Relaxed structures: R-3c Ga2O3(01-12) on Pnma Mg2SiO4(010)

2 cells of Ga2O3(01-12) on 1 of Mg2SiO4(010), with [2-1-10] along [001]; the film is strained by −4.9% and −4.9% in the plane and +6.5% along its normal. The learned potential PET-MAD placed the film on the substrate, for up to three pairs of terminations. DFT then relaxed up to 6 Å on each side of the interface, with the rest of the substrate held and the rest of the film rigid, and the same atoms of each slab alone.

The interface (40 Ga, 28 Mg, 116 O and 14 Si atoms), relaxed in r2SCAN+rVV10:
198
Lattice="4.7394 0 0 0 10.1157 0 0 0 53.76" pbc="T T F"
O 1.062 3.768 6.991
Mg 2.086 5.651 7.137
O 1.823 7.704 7.296
O 1.594 0.414 8.098
Si 0.249 4.173 8.318
O 3.362 4.26 8.254
Si 2.214 9.009 8.252
Mg 2.242 2.263 8.387
O 3.809 9.069 8.379
O 0.855 5.669 8.623
Mg 0.11 7.458 8.713
Mg 0.117 0.087 9.631
O 0.948 3.333 9.563
O 1.416 8.575 9.684
Mg 2.311 5 9.911
O 3.425 1.701 9.999
O 3.618 6.706 10.095
Si 2.749 0.947 11.298
O 1.131 0.96 11.284
Mg 0.035 2.769 11.334
O 3.674 4.487 11.336
Mg 2.36 7.91 11.324
O 3.479 9.595 11.314
O 1.244 5.959 11.366
Si 4.374 5.991 11.352
O 3.432 1.654 12.632
O 3.677 6.712 12.632
Mg 0 0 12.819
Mg 2.37 5.058 12.819
O 1.063 3.404 13.006
O 1.307 8.461 13.006
O 1.316 0.549 14.304
Mg 2.41 2.262 14.304
Si 0.347 4.107 14.304
O 3.471 4.131 14.304
O 1.053 5.607 14.304
Mg 4.699 7.32 14.304
Si 2.022 9.165 14.304
O 3.638 9.189 14.304
O 1.063 3.404 15.602
O 1.307 8.461 15.602
Mg 0 0 15.789
Mg 2.37 5.058 15.789
O 3.432 1.654 15.976
O 3.677 6.712 15.976
O 1.101 0.926 17.274
Si 2.717 0.951 17.274
Mg 0.041 2.796 17.274
O 3.686 4.509 17.274
O 1.268 5.984 17.274
Si 4.392 6.009 17.274
Mg 2.329 7.854 17.274
O 3.423 9.567 17.274
O 3.432 1.654 18.573
O 3.677 6.712 18.573
Mg 0 0 18.759
Mg 2.37 5.058 18.759
O 1.063 3.404 18.946
O 1.307 8.461 18.946
O 1.316 0.549 20.245
Mg 2.41 2.262 20.245
Si 0.347 4.107 20.245
O 3.471 4.131 20.245
O 1.053 5.607 20.245
Mg 4.699 7.32 20.245
Si 2.022 9.165 20.245
O 3.638 9.189 20.245
O 1.063 3.404 21.543
O 1.307 8.461 21.543
Mg 0 0 21.73
Mg 2.37 5.058 21.73
O 3.432 1.654 21.917
O 3.677 6.712 21.917
O 1.114 0.942 23.233
Si 2.728 0.949 23.228
Mg 0.049 2.772 23.186
O 3.685 4.49 23.187
O 1.254 5.977 23.224
Si 4.38 5.995 23.209
Mg 2.317 7.886 23.227
O 3.436 9.578 23.227
O 3.452 1.676 24.52
O 3.647 6.648 24.528
Mg 2.358 4.978 24.628
Mg 0.003 0.043 24.821
O 1.065 3.417 24.842
O 1.272 8.51 24.843
Mg 4.69 7.406 26.095
O 3.625 9.106 26.142
Si 0.381 4.045 26.172
O 3.505 4.136 26.212
O 0.997 5.581 26.235
Si 2.03 9.147 26.177
O 1.396 0.52 26.281
Mg 2.526 2.137 26.257
O 1.401 8.094 27.291
O 1.135 3.267 27.385
Mg 2.515 5.406 27.423
O 3.455 1.962 28.298
O 3.616 6.835 28.273
Ga 1.995 2.88 29.014
Ga 2.115 7.974 28.96
O 2.79 4.587 29.14
O 2.782 9.658 29.106
Ga 4.297 0.536 29.175
Ga 4.361 5.585 29.48
O 1.026 1.584 29.981
O 1.163 6.657 30.008
O 0.538 9.154 29.986
O 0.565 4.088 30.107
Ga 2.011 0.075 30.841
Ga 2.031 5.143 30.941
Ga 4.472 2.724 31.075
Ga 4.514 7.906 31.1
O 3.66 0.962 31.272
O 3.716 6.05 31.271
O 2.794 3.432 31.418
O 2.791 8.478 31.408
O 1.312 0.03 32.699
O 0.415 2.563 32.824
O 1.335 5.104 32.754
O 0.426 7.627 32.829
Ga 4.385 0.777 33.06
Ga 2.093 3.315 33.148
Ga 4.406 5.849 33.103
Ga 2.103 8.4 33.139
O 2.997 1.898 34.002
O 3.513 4.448 34.003
O 3 6.962 33.996
O 3.509 9.506 34.005
Ga 2.096 0.502 34.876
Ga 4.418 3.03 34.875
Ga 2.096 5.56 34.876
Ga 4.418 8.088 34.875
O 0.414 1.24 35.199
O 1.36 3.768 35.198
O 0.414 6.298 35.199
O 1.36 8.826 35.198
O 2.784 0.361 36.671
O 3.729 2.89 36.67
O 2.784 5.419 36.671
O 3.729 7.948 36.67
Ga 4.466 1.098 36.992
Ga 2.047 3.626 36.991
Ga 4.466 6.156 36.992
Ga 2.047 8.684 36.991
O 1.144 2.219 37.867
O 0.631 4.747 37.866
O 1.144 7.277 37.867
O 0.631 9.805 37.866
Ga 2.048 0.809 38.741
Ga 4.465 3.339 38.742
Ga 2.048 5.867 38.741
Ga 4.465 8.396 38.742
O 3.73 1.547 39.063
O 2.784 4.077 39.064
O 3.73 6.605 39.063
O 2.784 9.134 39.064
O 1.359 0.669 40.535
O 0.414 3.198 40.536
O 1.359 5.726 40.535
O 0.414 8.255 40.536
Ga 4.417 1.405 40.856
Ga 2.096 3.935 40.857
Ga 4.417 6.463 40.856
Ga 2.096 8.993 40.857
O 3.001 2.526 41.732
O 3.513 5.056 41.733
O 3.001 7.584 41.732
O 3.513 10.114 41.733
Ga 2.094 1.117 42.605
Ga 4.42 3.645 42.603
Ga 2.094 6.175 42.605
Ga 4.42 8.703 42.603
O 0.418 1.863 42.945
O 1.357 4.391 42.942
O 0.418 6.921 42.945
O 1.357 9.449 42.942
O 2.795 1.002 44.384
O 3.72 3.532 44.383
O 2.795 6.06 44.384
O 3.72 8.59 44.383
Ga 4.498 1.735 44.758
Ga 2.015 4.264 44.756
Ga 4.498 6.793 44.758
Ga 2.015 9.322 44.756
O 0.604 0.297 45.631
O 1.172 2.827 45.632
O 0.604 5.355 45.631
O 1.172 7.885 45.632
Ga 2.222 1.429 46.331
Ga 4.292 3.959 46.332
Ga 2.222 6.487 46.331
Ga 4.292 9.017 46.332
O 3.793 2.245 46.778
O 2.722 4.776 46.782
O 3.793 7.303 46.778
O 2.722 9.833 46.782

The slab of Pnma Mg2SiO4(010) alone (28 Mg, 56 O and 14 Si atoms), relaxed in r2SCAN+rVV10:
98
Lattice="4.7394 0 0 0 10.1157 0 0 0 33.6" pbc="T T F"
O 1.062 3.768 6.503
Mg 2.086 5.651 6.649
O 1.823 7.704 6.808
O 1.594 0.414 7.61
Si 0.249 4.173 7.829
O 3.362 4.26 7.765
Si 2.214 9.009 7.764
Mg 2.242 2.263 7.899
O 3.809 9.069 7.89
O 0.855 5.669 8.135
Mg 0.11 7.458 8.225
Mg 0.117 0.087 9.143
O 0.948 3.333 9.075
O 1.416 8.575 9.196
Mg 2.311 5 9.423
O 3.425 1.701 9.511
O 3.618 6.706 9.607
Si 2.749 0.947 10.81
O 1.131 0.96 10.796
Mg 0.035 2.769 10.846
O 3.674 4.487 10.848
Mg 2.36 7.91 10.835
O 3.479 9.595 10.826
O 1.244 5.959 10.878
Si 4.374 5.991 10.864
O 3.432 1.654 12.144
O 3.677 6.712 12.144
Mg 0 0 12.331
Mg 2.37 5.058 12.331
O 1.063 3.404 12.517
O 1.307 8.461 12.517
O 1.316 0.549 13.816
Mg 2.41 2.262 13.816
Si 0.347 4.107 13.816
O 3.471 4.131 13.816
O 1.053 5.607 13.816
Mg 4.699 7.32 13.816
Si 2.022 9.165 13.816
O 3.638 9.189 13.816
O 1.063 3.404 15.114
O 1.307 8.461 15.114
Mg 0 0 15.301
Mg 2.37 5.058 15.301
O 3.432 1.654 15.488
O 3.677 6.712 15.488
O 1.101 0.926 16.786
Si 2.717 0.951 16.786
Mg 0.041 2.796 16.786
O 3.686 4.509 16.786
O 1.268 5.984 16.786
Si 4.392 6.009 16.786
Mg 2.329 7.854 16.786
O 3.423 9.567 16.786
O 3.432 1.654 18.084
O 3.677 6.712 18.084
Mg 0 0 18.271
Mg 2.37 5.058 18.271
O 1.063 3.404 18.458
O 1.307 8.461 18.458
O 1.316 0.549 19.756
Mg 2.41 2.262 19.756
Si 0.347 4.107 19.756
O 3.471 4.131 19.756
O 1.053 5.607 19.756
Mg 4.699 7.32 19.756
Si 2.022 9.165 19.756
O 3.638 9.189 19.756
O 1.063 3.404 21.055
O 1.307 8.461 21.055
Mg 0 0 21.242
Mg 2.37 5.058 21.242
O 3.432 1.654 21.428
O 3.677 6.712 21.428
Mg 0.038 2.775 22.722
O 3.67 4.487 22.734
O 1.242 5.959 22.703
Si 4.37 5.991 22.71
Mg 2.36 7.911 22.729
Si 2.752 0.948 22.761
O 1.133 0.962 22.784
O 3.482 9.595 22.753
O 3.615 6.709 23.97
O 3.428 1.705 24.062
Mg 2.312 5.009 24.158
Mg 0.115 0.091 24.428
O 1.416 8.582 24.379
O 0.945 3.33 24.525
Mg 0.107 7.471 25.344
O 0.853 5.676 25.434
Mg 2.254 2.262 25.663
O 3.806 9.078 25.683
Si 0.247 4.184 25.761
O 3.36 4.266 25.816
Si 2.21 9.015 25.811
O 1.593 0.421 25.97
O 1.816 7.713 26.771
Mg 2.075 5.665 26.936
O 1.042 3.818 27.111

The strained slab of R-3c Ga2O3(01-12) alone (40 Ga and 60 O atoms), relaxed in r2SCAN+rVV10:
100
Lattice="4.7394 0 0 0 10.1157 0 0 0 32" pbc="T T F"
O 3.792 2.206 7.112
O 2.732 4.735 7.111
O 3.792 7.264 7.112
O 2.732 9.793 7.111
Ga 4.304 0.49 7.539
Ga 2.22 3.019 7.539
Ga 4.304 5.548 7.54
Ga 2.22 8.077 7.539
O 1.175 1.614 8.24
O 0.611 4.143 8.24
O 1.175 6.672 8.24
O 0.611 9.201 8.24
Ga 2.025 0.176 9.112
Ga 4.499 2.705 9.111
Ga 2.025 5.234 9.111
Ga 4.499 7.763 9.111
O 3.726 0.908 9.49
O 2.797 3.437 9.49
O 3.726 5.966 9.49
O 2.797 8.494 9.49
O 1.363 0.05 10.923
O 0.422 2.579 10.922
O 1.363 5.108 10.923
O 0.422 7.637 10.922
Ga 4.425 0.796 11.264
Ga 2.099 3.325 11.264
Ga 4.425 5.854 11.264
Ga 2.099 8.383 11.264
O 3.004 1.914 12.138
O 3.52 4.444 12.138
O 3.004 6.972 12.138
O 3.52 9.501 12.138
Ga 2.101 0.505 13.007
Ga 4.423 3.034 13.006
Ga 2.101 5.563 13.007
Ga 4.423 8.092 13.006
O 0.42 1.243 13.33
O 1.365 3.771 13.329
O 0.42 6.301 13.33
O 1.365 8.829 13.329
O 2.789 0.364 14.802
O 3.734 2.893 14.801
O 2.789 5.422 14.802
O 3.734 7.951 14.801
Ga 4.471 1.102 15.123
Ga 2.053 3.63 15.122
Ga 4.471 6.16 15.123
Ga 2.053 8.688 15.122
O 1.149 2.222 15.999
O 0.636 4.75 15.998
O 1.149 7.28 15.999
O 0.636 9.808 15.998
Ga 2.053 0.813 16.872
Ga 4.47 3.342 16.873
Ga 2.053 5.87 16.872
Ga 4.47 8.4 16.873
O 3.735 1.55 17.195
O 2.789 4.08 17.195
O 3.735 6.608 17.195
O 2.789 9.138 17.195
O 1.364 0.672 18.667
O 0.419 3.201 18.668
O 1.364 5.73 18.667
O 0.419 8.259 18.668
Ga 4.422 1.409 18.988
Ga 2.101 3.938 18.989
Ga 4.422 6.466 18.988
Ga 2.101 8.996 18.989
O 3.518 0.001 19.864
O 3.006 2.529 19.863
O 3.518 5.059 19.864
O 3.006 7.587 19.863
Ga 2.099 1.121 20.736
Ga 4.425 3.649 20.735
Ga 2.099 6.178 20.736
Ga 4.425 8.706 20.735
O 0.423 1.866 21.077
O 1.362 4.395 21.074
O 0.423 6.924 21.077
O 1.362 9.453 21.074
O 2.8 1.006 22.515
O 3.725 3.535 22.514
O 2.8 6.063 22.515
O 3.725 8.593 22.514
Ga 4.503 1.738 22.89
Ga 2.02 4.267 22.887
Ga 4.503 6.796 22.89
Ga 2.02 9.325 22.887
O 0.61 0.3 23.762
O 1.177 2.83 23.764
O 0.61 5.358 23.762
O 1.177 7.888 23.764
Ga 2.227 1.432 24.463
Ga 4.297 3.962 24.464
Ga 2.227 6.49 24.463
Ga 4.297 9.02 24.464
O 3.798 2.248 24.91
O 2.728 4.779 24.914
O 3.798 7.306 24.91
O 2.728 9.837 24.914
